Relaxed structures from a DFT study of As on Si's site next to interstitial O in SiO2 (P3221)

They can include metastable forms, forms that only their symmetry keeps from distorting, and reference structures, such as a clean host or a free molecule. Many lattices were held, and may come from another functional. Learned potentials proposed many of the starting structures, and made any amorphous part.

A supercell with the defect (1 As, 49 O and 23 Si atoms, net moment 1 μB), relaxed in r2SCAN:
73
Lattice="0 -8.5203 -5.416 0 8.5203 -5.416 9.8384 0 -5.416" pbc="T T T"
O 8.21 0.63 -13.747
O 6.354 -1.202 -13.264
O 8.739 3.165 -13.29
Si 9.403 -4.243 -12.841
Si 7.22 -0.008 -12.631
Si 9.7 4.282 -12.639
O 8.664 -3.013 -12.112
O 6.131 1.069 -12.105
O 8.772 5.434 -12.008
O 9.751 -5.386 -11.744
O 3.21 -0.698 -11.469
O 8.128 -0.565 -11.407
O 5.616 3.577 -11.45
Si 8.68 -1.985 -10.863
Si 6.179 2.165 -10.918
Si 3.762 -2.07 -10.821
Si 8.72 6.543 -10.838
O 7.732 2.278 -10.52
O 2.931 2.09 -10.277
O 7.677 -6.076 -10.167
O 5.222 -1.811 -10.181
O 7.707 -2.544 -9.699
O 7.704 6.027 -9.696
O 2.772 -2.572 -9.643
O 5.361 1.676 -9.605
O 0.391 1.804 -9.563
Si 8.614 2.061 -9.192
Si 8.695 -6.504 -9
Si 1.324 -2.301 -8.985
Si 6.261 -2.28 -9.031
Si 3.874 1.855 -8.989
Si 6.253 6.242 -9.037
O 8.405 3.444 -8.377
O 5.688 4.864 -8.426
O 0.791 -3.676 -8.318
O 5.758 -3.65 -8.343
O 8.169 0.771 -8.337
O 3.383 0.519 -8.247
O 3.786 -5.332 -7.891
O 6.382 -1.127 -7.908
O 3.845 3.079 -7.931
O 1.411 -1.166 -7.837
Si 4.777 4.219 -7.259
Si 4.761 -4.239 -7.214
Si 2.322 -0.024 -7.157
Si 7.268 0.032 -7.223
O 1.343 -7.389 -6.624
O 3.895 -3.038 -6.579
O 1.361 1.146 -6.591
O 3.833 5.333 -6.572
O 6.26 1.084 -6.534
O 8.233 -0.584 -6.074
O 5.732 3.603 -6.106
O 0.792 3.653 -6.063
O 3.184 -0.598 -5.923
O 1.744 -4.451 -5.608
As 1.32 -6.111 -5.473
Si 3.794 -1.977 -5.365
Si 6.221 2.234 -5.404
Si 1.305 2.266 -5.422
O 0.327 -1.812 -4.832
O 5.265 -1.717 -4.767
O 2.772 2.475 -4.791
O 0.33 6.738 -4.739
O 2.832 -2.486 -4.171
O 0.308 1.82 -4.228
O 5.223 1.793 -4.22
Si 1.325 -2.262 -3.633
Si 3.759 2.023 -3.596
O 0.808 -3.628 -2.958
O 3.285 0.639 -2.92
O 1.354 -1.104 -2.498
Si 2.329 -0.022 -1.805

A supercell with the defect (1 As, 49 O and 23 Si atoms, net moment 1 μB), relaxed in HSE06:
73
Lattice="0 -8.5203 -5.416 0 8.5203 -5.416 9.8384 0 -5.416" pbc="T T T"
O 8.201 0.642 -13.744
O 6.362 -1.201 -13.267
O 8.746 3.17 -13.294
Si 9.416 -4.248 -12.837
Si 7.223 -0.01 -12.632
Si 9.705 4.281 -12.638
O 8.674 -3.03 -12.098
O 6.135 1.055 -12.095
O 8.778 5.422 -11.997
O 9.766 -5.401 -11.757
O 3.221 -0.709 -11.485
O 5.623 3.563 -11.462
O 8.139 -0.575 -11.422
Si 8.678 -1.991 -10.864
Si 6.176 2.156 -10.917
Si 3.758 -2.076 -10.822
Si 8.713 6.536 -10.838
O 7.721 2.273 -10.509
O 2.905 2.082 -10.252
O 7.668 -6.064 -10.158
O 5.207 -1.815 -10.169
O 2.756 -2.567 -9.657
O 7.695 -2.538 -9.709
O 7.683 6.029 -9.712
O 5.346 1.677 -9.615
O 0.372 1.799 -9.571
Si 8.616 2.067 -9.193
Si 8.686 -6.498 -8.999
Si 1.318 -2.295 -8.985
Si 6.259 -2.27 -9.03
Si 3.87 1.857 -8.986
Si 6.245 6.247 -9.038
O 8.426 3.457 -8.393
O 5.684 4.873 -8.422
O 0.8 -3.663 -8.3
O 5.77 -3.634 -8.329
O 8.175 0.789 -8.326
O 3.397 0.526 -8.231
O 3.797 -5.317 -7.905
O 1.417 -1.152 -7.852
O 6.391 -1.11 -7.921
O 3.852 3.084 -7.938
Si 4.781 4.218 -7.261
Si 4.773 -4.238 -7.214
Si 2.329 -0.024 -7.159
Si 7.278 0.035 -7.224
O 1.356 -7.402 -6.615
O 3.908 -3.048 -6.566
O 1.373 1.143 -6.59
O 3.84 5.321 -6.561
O 6.275 1.076 -6.521
O 8.24 -0.597 -6.088
O 0.798 3.642 -6.074
O 5.739 3.593 -6.12
O 3.178 -0.614 -5.929
O 1.741 -4.47 -5.598
As 1.308 -6.129 -5.47
Si 3.788 -1.983 -5.362
Si 6.222 2.234 -5.405
Si 1.305 2.261 -5.425
O 0.316 -1.812 -4.822
O 5.247 -1.709 -4.751
O 2.761 2.476 -4.783
O 0.311 6.735 -4.725
O 2.818 -2.494 -4.18
O 0.3 1.815 -4.244
O 5.214 1.8 -4.232
Si 1.321 -2.257 -3.633
Si 3.759 2.034 -3.598
O 0.806 -3.616 -2.95
O 3.292 0.656 -2.911
O 1.367 -1.095 -2.51
Si 2.34 -0.022 -1.809

A supercell with the defect (1 As, 49 O and 23 Si atoms, net moment 1 μB), relaxed in PBEsol:
73
Lattice="0 -8.5203 -5.416 0 8.5203 -5.416 9.8384 0 -5.416" pbc="T T T"
O 8.214 0.601 -13.759
O 8.721 3.147 -13.274
O 6.33 -1.211 -13.245
Si 9.4 -4.23 -12.842
Si 7.208 -0.005 -12.628
Si 9.687 4.281 -12.64
O 8.657 -2.978 -12.14
O 6.114 1.088 -12.121
O 8.747 5.444 -12.025
O 9.712 -5.363 -11.707
O 3.205 -0.673 -11.447
O 8.113 -0.54 -11.381
O 5.618 3.604 -11.43
Si 8.682 -1.972 -10.862
Si 6.186 2.177 -10.917
Si 3.766 -2.06 -10.821
Si 8.722 6.548 -10.837
O 7.753 2.29 -10.539
O 2.974 2.102 -10.307
O 7.694 -6.082 -10.18
O 5.243 -1.799 -10.201
O 7.726 -2.563 -9.688
O 7.726 6.018 -9.673
O 2.795 -2.58 -9.625
O 5.391 1.672 -9.585
O 0.417 1.784 -9.542
Si 8.619 2.053 -9.192
Si 8.706 -6.52 -9
Si 1.33 -2.305 -8.989
Si 6.265 -2.29 -9.035
Si 3.887 1.85 -8.988
Si 6.257 6.236 -9.035
O 5.751 -3.674 -8.364
O 8.172 0.745 -8.353
O 8.388 3.434 -8.36
O 5.689 4.843 -8.439
O 0.796 -3.697 -8.338
O 3.383 0.497 -8.267
O 3.769 -5.351 -7.871
O 6.367 -1.145 -7.891
O 3.831 3.067 -7.91
O 1.391 -1.173 -7.825
Si 4.771 4.221 -7.254
Si 4.751 -4.241 -7.214
Si 2.316 -0.022 -7.16
Si 7.259 0.029 -7.223
O 1.322 -7.367 -6.645
O 3.874 -3.027 -6.599
O 6.239 1.097 -6.556
O 1.349 1.162 -6.61
O 3.816 5.349 -6.589
O 8.226 -0.564 -6.054
O 5.73 3.624 -6.082
O 0.788 3.677 -6.046
O 3.18 -0.58 -5.908
O 1.705 -4.422 -5.621
As 1.338 -6.092 -5.464
Si 3.795 -1.973 -5.366
Si 6.222 2.236 -5.403
Si 1.31 2.276 -5.423
O 0.342 -1.79 -4.844
O 5.283 -1.714 -4.786
O 2.791 2.487 -4.807
O 0.352 6.745 -4.762
O 2.847 -2.496 -4.155
O 0.327 1.812 -4.213
O 5.239 1.775 -4.203
Si 1.325 -2.268 -3.634
Si 3.761 2.012 -3.595
O 0.799 -3.649 -2.976
O 3.278 0.612 -2.94
O 1.334 -1.119 -2.476
Si 2.316 -0.019 -1.801

A supercell with the defect (1 As, 49 O and 23 Si atoms, net moment 1 μB), relaxed in RPBE:
73
Lattice="0 -8.5203 -5.416 0 8.5203 -5.416 9.8384 0 -5.416" pbc="T T T"
O 8.212 0.581 -13.765
O 8.706 3.143 -13.269
O 6.309 -1.217 -13.225
Si 9.389 -4.228 -12.834
Si 7.198 -0.004 -12.622
Si 9.679 4.284 -12.642
O 8.633 -2.958 -12.163
O 6.106 1.104 -12.123
O 8.731 5.456 -12.039
O 9.711 -5.303 -11.642
O 3.19 -0.664 -11.443
O 8.111 -0.523 -11.365
O 5.627 3.629 -11.415
Si 8.683 -1.967 -10.867
Si 6.197 2.192 -10.912
Si 3.761 -2.057 -10.823
Si 8.719 6.553 -10.836
O 7.773 2.306 -10.545
O 2.997 2.061 -10.324
O 7.693 -6.086 -10.184
O 5.25 -1.793 -10.217
O 7.738 -2.572 -9.684
O 7.731 6.009 -9.662
O 2.804 -2.586 -9.611
O 5.416 1.674 -9.568
O 0.428 1.765 -9.523
Si 8.629 2.033 -9.192
Si 8.703 -6.529 -8.997
Si 1.328 -2.308 -8.986
Si 6.266 -2.298 -9.041
Si 3.898 1.834 -8.987
Si 6.254 6.239 -9.032
O 5.672 4.836 -8.455
O 5.755 -3.697 -8.385
O 8.18 0.706 -8.374
O 0.791 -3.71 -8.342
O 3.401 0.469 -8.27
O 8.382 3.399 -8.329
O 3.764 -5.355 -7.858
O 6.351 -1.162 -7.879
O 3.806 3.058 -7.91
O 1.375 -1.175 -7.815
Si 4.754 4.219 -7.259
Si 4.754 -4.234 -7.214
Si 2.312 -0.02 -7.16
Si 7.252 0.022 -7.227
O 1.285 -7.36 -6.666
O 3.886 -2.998 -6.613
O 6.228 1.107 -6.58
O 1.344 1.18 -6.63
O 3.789 5.35 -6.598
O 5.723 3.637 -6.078
O 8.219 -0.548 -6.038
O 0.781 3.697 -6.033
O 3.172 -0.556 -5.89
O 1.778 -4.431 -5.627
As 1.345 -6.095 -5.458
Si 3.804 -1.953 -5.363
Si 6.217 2.237 -5.408
Si 1.315 2.286 -5.426
O 0.356 -1.793 -4.865
O 5.3 -1.683 -4.792
O 2.803 2.51 -4.817
O 0.36 6.753 -4.771
O 0.345 1.796 -4.207
O 5.242 1.759 -4.201
O 2.867 -2.484 -4.138
Si 1.329 -2.272 -3.637
Si 3.76 2.013 -3.595
O 0.802 -3.664 -2.988
O 3.266 0.605 -2.95
O 1.304 -1.123 -2.472
Si 2.296 -0.018 -1.805
